Relaxed structures from a DFT study of the ligand transfer F* + AlCl(CH3)2 → Cl* + AlF(CH3)2, which hands Cl to a top Zr atom (originally bonded to 6 F) on β-ZrF4(100)

They can include metastable forms and reference structures, such as a clean host or a free molecule. Learned potentials proposed many of the starting structures, and made any amorphous part.

A slab (128 F and 32 Zr atoms), relaxed in r2SCAN+rVV10 with the first 54 atoms held:
160
Lattice="12.5928 0 0 3.1541 12.1914 0 0 0 30" pbc="T T F"
F 8.293 0.229 6.014
F 3.203 1.425 6
F 3.574 6.325 6.014
F 11.076 7.521 6
F 10.513 4.226 6.604
F 6.764 6.041 6.618
F 5.794 10.322 6.604
F 14.638 12.137 6.618
F 1.495 4.386 6.896
F 9.369 10.482 6.896
F 5.878 0.895 7.079
F 13.751 6.991 7.079
F 4.005 3.724 7.285
F 11.879 9.819 7.285
Zr 4.113 1.719 7.613
Zr 2.83 5.574 7.57
Zr 11.987 7.815 7.613
Zr 10.704 11.67 7.57
F 10.845 2.102 8.087
F 6.126 8.197 8.088
F 8.74 5.354 8.188
F 4.021 11.45 8.188
F 11.486 5.972 8.32
F 6.767 12.068 8.32
F 4.787 5.819 8.4
F 12.66 11.915 8.4
Zr 11.532 0.152 8.48
Zr 10.416 4.125 8.471
Zr 6.812 6.248 8.48
Zr 5.697 10.221 8.471
F 7.436 0.999 9.049
F 2.662 2.151 9
F 2.717 7.094 9.049
F 10.536 8.247 9.001
F 0.376 1.393 9.327
F 5.309 2.244 9.284
F 8.855 3.015 9.265
F 12.305 3.808 9.312
F 6.688 4.335 9.289
F 8.249 7.488 9.327
F 13.182 8.34 9.285
F 4.135 9.111 9.265
F 7.586 9.904 9.312
F 14.561 10.431 9.289
F 2.225 4.56 9.396
F 10.1 10.656 9.396
F 10.72 0.757 10.428
Zr 7.088 2.545 10.386
Zr 1.327 2.974 10.4
F 10.132 5.055 10.414
F 6.001 6.853 10.428
Zr 2.369 8.641 10.386
Zr 9.201 9.069 10.4
F 5.413 11.15 10.414
F 6.208 0.953 11.438
F 1.831 1.192 11.447
F 14.08 7.049 11.438
F 9.704 7.288 11.448
F 8.64 1.644 11.491
F 3.089 3.341 11.5
F 8.029 4.055 11.461
F 13.39 4.644 11.537
F 3.921 7.74 11.491
F 10.964 9.435 11.498
F 3.31 10.151 11.46
F 8.671 10.739 11.538
F 12.281 2.461 11.565
F 5.623 3.476 11.557
F 7.561 8.556 11.564
F 13.498 9.571 11.558
Zr 9.381 5.39 12.344
Zr 4.662 11.486 12.344
F 12.212 0.097 12.364
Zr 10.607 1.465 12.367
F 10.291 3.487 12.39
F 7.492 6.193 12.365
Zr 5.888 7.56 12.367
F 5.571 9.583 12.39
F 5.088 5.687 12.748
F 12.963 11.783 12.748
F 11.388 5.684 12.774
F 6.668 11.78 12.771
F 2.688 5.174 13.134
F 10.562 11.271 13.129
F 4.607 1.789 13.154
Zr 4.303 3.818 13.178
Zr 13.402 5.988 13.154
F 12.479 7.884 13.159
Zr 12.175 9.914 13.177
Zr 8.682 12.084 13.154
F 1.508 0.66 13.963
F 6.911 1.261 13.959
F 9.302 1.79 13.983
F 13.083 4.036 14.028
F 8.616 4.336 14.023
F 9.381 6.755 13.963
F 2.193 7.361 13.953
F 4.585 7.886 13.984
F 8.363 10.137 14.032
F 3.895 10.432 14.022
F 11.804 1.856 14.083
F 2.674 2.843 14.064
F 6.221 3.654 14.072
F 7.087 7.953 14.083
F 10.542 8.941 14.058
F 14.093 9.753 14.074
F 4.867 0.182 15.091
Zr 0.973 2.311 15.136
Zr 7.819 2.721 15.122
F 4.168 4.629 15.108
F 12.751 6.271 15.093
Zr 8.847 8.407 15.135
Zr 3.099 8.817 15.121
F 12.037 10.724 15.107
F 9.579 3.192 16.127
F 4.859 9.288 16.126
F 0.233 0.663 16.234
F 8.221 0.949 16.21
F 2.602 1.475 16.236
F 6.049 2.198 16.194
F 8.113 6.76 16.238
F 3.501 7.044 16.208
F 10.484 7.57 16.226
F 13.923 8.292 16.192
F 1.87 3.906 16.254
F 9.744 9.996 16.257
F 12.156 3.035 16.472
F 7.356 4.222 16.519
F 7.435 9.131 16.47
F 15.229 10.316 16.519
Zr 4.488 1.117 17.041
Zr 12.363 7.212 17.041
Zr 3.336 5.136 17.05
F 11.44 5.358 17.119
Zr 11.209 11.231 17.051
F 6.72 11.454 17.119
F 5.392 5.711 17.202
F 13.264 11.805 17.202
F 4.106 3.206 17.333
F 11.981 9.302 17.334
F 14.079 6.06 17.436
F 9.358 12.154 17.431
Zr 7.302 5.733 17.908
Zr 15.175 11.828 17.908
Zr 10.713 3.526 17.952
Zr 5.994 9.622 17.951
F 9.217 5.126 18.235
F 4.497 11.224 18.235
F 11.667 1.551 18.442
F 6.947 7.648 18.441
F 9.23 2.532 18.631
F 4.509 8.629 18.628
F 4.276 1.12 18.903
F 3.46 5.204 18.918
F 12.146 7.216 18.903
F 11.329 11.301 18.919
F 11.634 4.056 19.505
F 6.791 4.926 19.522
F 6.913 10.152 19.504
F 14.662 11.019 19.52

A slab (1 Al, 2 C, 1 Cl, 128 F, 6 H and 32 Zr atoms), relaxed in r2SCAN+rVV10 with the first 54 atoms held:
170
Lattice="12.5928 0 0 3.1541 12.1914 0 0 0 30" pbc="T T F"
F 8.293 0.229 6.013
F 3.203 1.425 6
F 3.574 6.325 6.014
F 11.076 7.521 6
F 10.513 4.226 6.604
F 6.764 6.041 6.618
F 5.794 10.322 6.604
F 14.638 12.137 6.617
F 1.495 4.386 6.896
F 9.369 10.482 6.896
F 5.878 0.895 7.079
F 13.751 6.991 7.079
F 4.005 3.724 7.285
F 11.879 9.819 7.285
Zr 4.113 1.719 7.613
Zr 2.83 5.574 7.57
Zr 11.987 7.815 7.613
Zr 10.704 11.67 7.57
F 10.845 2.102 8.087
F 6.126 8.197 8.088
F 8.74 5.354 8.188
F 4.021 11.45 8.188
F 11.486 5.972 8.32
F 6.767 12.068 8.32
F 4.787 5.819 8.4
F 12.66 11.915 8.4
Zr 11.532 0.152 8.48
Zr 10.416 4.125 8.471
Zr 6.812 6.248 8.48
Zr 5.697 10.221 8.471
F 7.436 0.999 9.049
F 2.662 2.151 9
F 2.717 7.094 9.049
F 10.536 8.247 9.001
F 0.376 1.393 9.327
F 5.309 2.244 9.284
F 8.855 3.015 9.265
F 12.305 3.808 9.312
F 6.688 4.335 9.289
F 8.249 7.488 9.327
F 13.182 8.34 9.285
F 4.135 9.111 9.265
F 7.586 9.904 9.312
F 14.561 10.431 9.289
F 2.225 4.56 9.396
F 10.1 10.656 9.396
F 10.72 0.757 10.428
Zr 7.088 2.545 10.386
Zr 1.327 2.974 10.4
F 10.132 5.055 10.414
F 6.001 6.853 10.428
Zr 2.369 8.641 10.386
Zr 9.201 9.069 10.4
F 5.413 11.15 10.414
F 6.208 0.96 11.447
F 14.072 7.046 11.43
F 9.71 7.287 11.446
F 1.833 1.194 11.459
F 8.642 1.645 11.487
F 3.094 3.352 11.491
F 8.03 4.054 11.454
F 13.4 4.638 11.547
F 3.916 7.732 11.493
F 10.967 9.438 11.486
F 13.495 9.571 11.547
F 3.309 10.145 11.474
F 8.662 10.745 11.533
F 12.285 2.456 11.572
F 5.622 3.477 11.557
F 7.569 8.55 11.565
Zr 9.381 5.389 12.338
F 12.211 0.09 12.371
Zr 10.61 1.463 12.366
F 10.294 3.485 12.391
F 7.491 6.191 12.36
Zr 5.884 7.56 12.368
F 5.579 9.58 12.358
Zr 4.663 11.484 12.351
F 12.959 11.783 12.734
F 5.09 5.684 12.768
F 11.39 5.684 12.776
F 6.66 11.781 12.791
F 10.562 11.272 13.111
F 4.602 1.786 13.166
Zr 4.296 3.812 13.175
F 2.692 5.189 13.161
Zr 13.403 5.996 13.156
F 12.471 7.887 13.155
Zr 12.177 9.917 13.166
Zr 8.68 12.08 13.155
F 2.181 7.403 13.922
F 1.477 0.645 13.992
F 6.908 1.237 13.985
F 9.29 1.774 13.967
F 2.63 2.844 14.015
F 13.065 4.051 14.037
F 8.605 4.331 14.004
F 9.38 6.744 13.957
F 4.596 7.902 13.994
F 10.526 8.938 14.02
F 14.099 9.776 14.049
F 8.362 10.148 14.023
F 3.972 10.404 14.046
F 11.796 1.838 14.105
F 6.229 3.634 14.061
F 7.094 7.968 14.065
F 4.873 0.188 15.102
Zr 0.962 2.327 15.146
Zr 7.823 2.712 15.11
F 4.176 4.553 15.122
F 12.789 6.297 15.106
Zr 8.86 8.407 15.111
Zr 3.083 8.83 15.129
F 12.017 10.698 15.099
F 9.601 3.207 16.045
F 3.433 6.969 16.133
F 8.261 0.948 16.236
F 2.66 1.503 16.186
F 6.073 2.223 16.215
F 8.075 6.802 16.206
F 10.49 7.546 16.19
F 13.928 8.339 16.226
F 9.733 9.986 16.243
F 1.887 3.906 16.254
F 4.811 9.043 16.319
F 0.316 0.704 16.383
F 7.419 9.185 16.418
F 2.72 10.416 16.374
F 12.177 3.081 16.453
F 7.398 4.243 16.502
Zr 4.507 1.145 17.037
Zr 3.337 5.127 17.049
F 11.465 5.359 17.104
Zr 12.37 7.217 17.055
Zr 11.204 11.213 17.056
F 6.723 11.46 17.108
F 5.392 5.71 17.156
F 13.241 11.587 17.251
F 4.121 3.209 17.39
F 11.904 9.258 17.352
F 9.353 12.16 17.408
F 14.084 6.066 17.47
Zr 10.61 3.587 17.899
Zr 7.307 5.749 17.88
Zr 6.064 9.672 17.921
F 11.023 1.534 18.01
Zr 15.168 11.892 17.959
F 4.506 11.025 18.119
F 9.264 5.383 18.194
F 6.876 7.675 18.358
F 8.935 2.945 18.601
F 4.266 1.08 18.896
F 3.511 5.273 18.914
F 12.135 7.181 18.918
F 11.254 11.279 18.932
F 4.641 8.647 19.07
Cl 14.433 9.837 19.312
F 11.669 3.854 19.434
F 7.1 10.117 19.424
F 6.797 5.054 19.544
F 12.606 0.404 19.603
H 2.178 6.833 20.589
Al 3.618 8.964 20.551
H 4.91 11.181 20.917
C 2.914 7.305 21.243
H 3.701 6.567 21.425
C 4.513 10.371 21.531
H 5.347 9.961 22.108
H 2.423 7.492 22.203
H 3.828 10.832 22.25

A slab (1 Al, 2 C, 1 Cl, 128 F, 6 H and 32 Zr atoms), relaxed in r2SCAN+rVV10 with the first 54 atoms held:
170
Lattice="12.5928 0 0 3.1541 12.1914 0 0 0 30" pbc="T T F"
F 8.293 0.229 6.013
F 3.203 1.425 6
F 3.574 6.325 6.014
F 11.076 7.521 6
F 10.513 4.226 6.604
F 6.764 6.041 6.618
F 5.794 10.322 6.604
F 14.638 12.137 6.617
F 1.495 4.386 6.896
F 9.369 10.482 6.896
F 5.878 0.895 7.079
F 13.751 6.991 7.079
F 4.005 3.724 7.285
F 11.879 9.819 7.285
Zr 4.113 1.719 7.613
Zr 2.83 5.574 7.57
Zr 11.987 7.815 7.613
Zr 10.704 11.67 7.57
F 10.845 2.102 8.087
F 6.126 8.197 8.088
F 8.74 5.354 8.188
F 4.021 11.45 8.188
F 11.486 5.972 8.32
F 6.767 12.068 8.32
F 4.787 5.819 8.4
F 12.66 11.915 8.4
Zr 11.532 0.152 8.48
Zr 10.416 4.125 8.471
Zr 6.812 6.248 8.48
Zr 5.697 10.221 8.471
F 7.436 0.999 9.049
F 2.662 2.151 9
F 2.717 7.094 9.049
F 10.536 8.247 9.001
F 0.376 1.393 9.327
F 5.309 2.244 9.284
F 8.855 3.015 9.265
F 12.305 3.808 9.312
F 6.688 4.335 9.289
F 8.249 7.488 9.327
F 13.182 8.34 9.285
F 4.135 9.111 9.265
F 7.586 9.904 9.312
F 14.561 10.431 9.289
F 2.225 4.56 9.396
F 10.1 10.656 9.396
F 10.72 0.757 10.428
Zr 7.088 2.545 10.386
Zr 1.327 2.974 10.4
F 10.132 5.055 10.414
F 6.001 6.853 10.428
Zr 2.369 8.641 10.386
Zr 9.201 9.069 10.4
F 5.413 11.15 10.414
F 1.84 1.198 11.443
F 14.091 7.04 11.435
F 9.699 7.286 11.445
F 6.197 0.961 11.461
F 8.632 1.64 11.487
F 3.11 3.359 11.482
F 8.024 4.059 11.455
F 3.923 7.736 11.487
F 10.957 9.426 11.504
F 3.312 10.147 11.462
F 8.657 10.749 11.528
F 12.279 2.462 11.559
F 5.62 3.464 11.56
F 13.415 4.631 11.563
F 7.558 8.559 11.56
F 13.506 9.574 11.564
Zr 9.382 5.392 12.343
Zr 4.658 11.485 12.347
F 12.208 0.096 12.353
Zr 10.606 1.463 12.36
F 10.282 3.483 12.383
F 7.494 6.198 12.371
Zr 5.885 7.561 12.373
F 5.572 9.586 12.391
F 12.965 11.781 12.739
F 5.1 5.677 12.778
F 11.392 5.682 12.758
F 6.668 11.779 12.793
F 12.471 7.887 13.112
F 10.562 11.258 13.094
F 4.606 1.779 13.22
Zr 4.294 3.808 13.173
F 2.704 5.204 13.178
Zr 13.404 6.004 13.16
Zr 12.179 9.917 13.184
Zr 8.683 12.067 13.154
F 1.483 0.657 13.941
F 6.909 1.202 14.011
F 9.285 1.772 13.97
F 2.592 2.862 13.954
F 6.248 3.626 14.042
F 8.613 4.336 14.011
F 9.396 6.761 13.962
F 2.169 7.394 13.97
F 4.571 7.889 13.976
F 8.395 10.132 14.026
F 3.894 10.423 14.03
F 11.795 1.879 14.064
F 13.053 4.095 14.074
F 7.094 7.98 14.071
F 10.58 8.933 14.111
F 14.071 9.757 14.116
F 4.87 0.141 15.136
Zr 0.958 2.328 15.124
Zr 7.818 2.711 15.109
F 4.188 4.489 15.149
F 12.717 6.35 15.087
F 12.019 10.773 15.095
Zr 8.857 8.396 15.151
Zr 3.103 8.828 15.156
F 9.602 3.209 16.047
F 2.707 1.467 16.066
F 4.894 9.201 16.134
F 0.267 0.666 16.19
F 5.997 2.194 16.169
F 8.032 6.747 16.171
F 3.506 6.976 16.168
F 8.24 0.976 16.28
F 1.911 3.859 16.256
F 10.438 7.546 16.289
F 13.967 8.309 16.273
F 9.752 10.033 16.265
F 12.167 3.043 16.465
F 7.373 4.191 16.51
F 7.458 9.149 16.471
F 2.722 10.358 16.536
Zr 4.481 1.073 16.998
Zr 3.346 5.102 17.064
F 11.496 5.342 17.114
Zr 12.371 7.212 17.053
Zr 11.244 11.23 17.069
F 6.678 11.465 17.146
F 5.392 5.654 17.214
F 13.299 11.608 17.249
F 11.949 9.273 17.33
F 14.091 6.029 17.405
F 6.18 0.007 17.485
F 4.086 3.098 17.47
Zr 10.623 3.573 17.908
Zr 7.328 5.705 17.904
Zr 15.26 11.932 17.942
Zr 6.006 9.534 17.958
F 11.08 1.525 18.152
F 9.287 5.353 18.173
F 4.483 10.962 18.252
F 7.054 7.612 18.442
F 8.936 2.907 18.559
F 4.635 8.4 18.654
Cl 1.178 1.62 18.946
F 3.449 5.205 18.93
F 12.204 7.191 18.92
F 11.281 11.28 18.942
F 4.143 0.967 19.017
F 7.059 10.097 19.423
F 11.535 3.958 19.511
F 6.814 4.898 19.519
F 14.746 11.239 19.607
Al 2.946 1.257 20.407
H 4.304 3.431 20.621
H 5.029 11.141 20.873
C 3.479 2.958 21.159
H 2.662 3.683 21.182
C 5.655 11.856 21.409
H 6.533 11.314 21.767
H 3.806 2.813 22.193
H 5.089 12.173 22.292

A slab (1 Al, 2 C, 1 Cl, 128 F, 6 H and 32 Zr atoms), relaxed in r2SCAN+rVV10 with the first 54 atoms held:
170
Lattice="12.5928 0 0 3.1541 12.1914 0 0 0 30" pbc="T T F"
F 8.293 0.229 6.013
F 3.203 1.425 6
F 3.574 6.325 6.014
F 11.076 7.521 6
F 10.513 4.226 6.604
F 6.764 6.041 6.618
F 5.794 10.322 6.604
F 14.638 12.137 6.617
F 1.495 4.386 6.896
F 9.369 10.482 6.896
F 5.878 0.895 7.079
F 13.751 6.991 7.079
F 4.005 3.724 7.285
F 11.879 9.819 7.285
Zr 4.113 1.719 7.613
Zr 2.83 5.574 7.57
Zr 11.987 7.815 7.613
Zr 10.704 11.67 7.57
F 10.845 2.102 8.087
F 6.126 8.197 8.088
F 8.74 5.354 8.188
F 4.021 11.45 8.188
F 11.486 5.972 8.32
F 6.767 12.068 8.32
F 4.787 5.819 8.4
F 12.66 11.915 8.4
Zr 11.532 0.152 8.48
Zr 10.416 4.125 8.471
Zr 6.812 6.248 8.48
Zr 5.697 10.221 8.471
F 7.436 0.999 9.049
F 2.662 2.151 9
F 2.717 7.094 9.049
F 10.536 8.247 9.001
F 0.376 1.393 9.327
F 5.309 2.244 9.284
F 8.855 3.015 9.265
F 12.305 3.808 9.312
F 6.688 4.335 9.289
F 8.249 7.488 9.327
F 13.182 8.34 9.285
F 4.135 9.111 9.265
F 7.586 9.904 9.312
F 14.561 10.431 9.289
F 2.225 4.56 9.396
F 10.1 10.656 9.396
F 10.72 0.757 10.428
Zr 7.088 2.545 10.386
Zr 1.327 2.974 10.4
F 10.132 5.055 10.414
F 6.001 6.853 10.428
Zr 2.369 8.641 10.386
Zr 9.201 9.069 10.4
F 5.413 11.15 10.414
F 6.209 0.957 11.449
F 14.085 7.046 11.439
F 9.709 7.285 11.447
F 1.832 1.197 11.457
F 8.642 1.644 11.49
F 3.093 3.343 11.496
F 8.03 4.054 11.46
F 13.395 4.641 11.542
F 3.92 7.74 11.488
F 10.958 9.437 11.501
F 13.491 9.574 11.547
F 3.309 10.156 11.45
F 8.666 10.745 11.536
F 12.282 2.461 11.571
F 5.623 3.473 11.559
F 7.569 8.552 11.566
Zr 9.382 5.388 12.342
Zr 4.662 11.487 12.341
F 12.211 0.1 12.362
Zr 10.608 1.463 12.369
F 10.29 3.484 12.393
F 7.495 6.192 12.364
Zr 5.887 7.561 12.366
F 5.578 9.583 12.37
F 5.092 5.683 12.749
F 12.96 11.782 12.745
F 11.389 5.675 12.778
F 6.663 11.782 12.786
F 2.691 5.179 13.137
F 12.472 7.88 13.134
F 10.559 11.265 13.136
F 4.607 1.787 13.171
Zr 4.3 3.816 13.176
Zr 13.403 5.991 13.157
Zr 12.176 9.912 13.173
Zr 8.68 12.079 13.16
F 1.486 0.646 13.993
F 6.91 1.249 13.974
F 9.298 1.785 13.98
F 2.655 2.842 14.049
F 13.084 4.046 14.043
F 8.613 4.335 14.021
F 9.388 6.753 13.96
F 2.18 7.364 13.965
F 4.58 7.892 13.971
F 14.084 9.743 14.048
F 8.369 10.124 14.022
F 3.896 10.422 13.982
F 11.806 1.838 14.106
F 6.226 3.648 14.072
F 7.086 7.954 14.077
F 10.558 8.933 14.074
F 4.868 0.164 15.103
Zr 7.818 2.719 15.121
F 4.176 4.617 15.106
F 12.74 6.304 15.098
Zr 8.851 8.397 15.129
Zr 3.099 8.837 15.119
F 12.043 10.726 15.114
Zr 0.972 2.314 15.152
F 9.593 3.19 16.1
F 4.868 9.315 16.092
F 8.238 0.95 16.227
F 2.626 1.483 16.219
F 6.051 2.194 16.197
F 8.084 6.756 16.207
F 3.511 7.048 16.182
F 10.472 7.56 16.249
F 13.939 8.34 16.222
F 9.735 9.998 16.248
F 1.893 3.907 16.257
F 0.28 0.672 16.382
F 12.166 3.081 16.442
F 15.249 10.444 16.36
F 7.379 4.211 16.534
F 7.438 9.137 16.461
Zr 4.488 1.119 17.05
Zr 3.354 5.15 17.044
Zr 12.381 7.233 17.042
Zr 11.194 11.228 17.045
F 11.477 5.379 17.156
F 5.409 5.725 17.191
F 6.71 11.457 17.165
F 4.117 3.217 17.346
F 11.943 9.296 17.348
F 13.246 11.74 17.267
F 14.1 6.077 17.411
F 9.35 12.151 17.428
Zr 10.682 3.553 17.93
Zr 7.317 5.738 17.91
Zr 5.993 9.579 17.929
Zr 15.156 11.798 17.946
F 11.42 1.551 18.236
F 9.252 5.232 18.218
F 4.45 11.091 18.222
F 7.035 7.658 18.455
F 4.555 8.449 18.493
F 9.114 2.709 18.637
F 14.557 9.962 18.803
F 4.297 1.137 18.915
F 3.472 5.242 18.915
F 12.257 7.244 18.92
F 11.291 11.309 18.92
F 11.665 3.968 19.485
F 6.803 4.934 19.525
F 6.774 10.123 19.555
H 12.054 9.395 20.482
Cl 15.194 12.104 20.463
Al 14.561 9.825 20.631
H 3.52 7.829 20.946
H 4.46 9.314 21.043
C 3.502 8.862 21.305
C 12.741 9.709 21.271
H 12.366 10.659 21.657
H 12.668 8.973 22.076
H 3.45 8.82 22.397
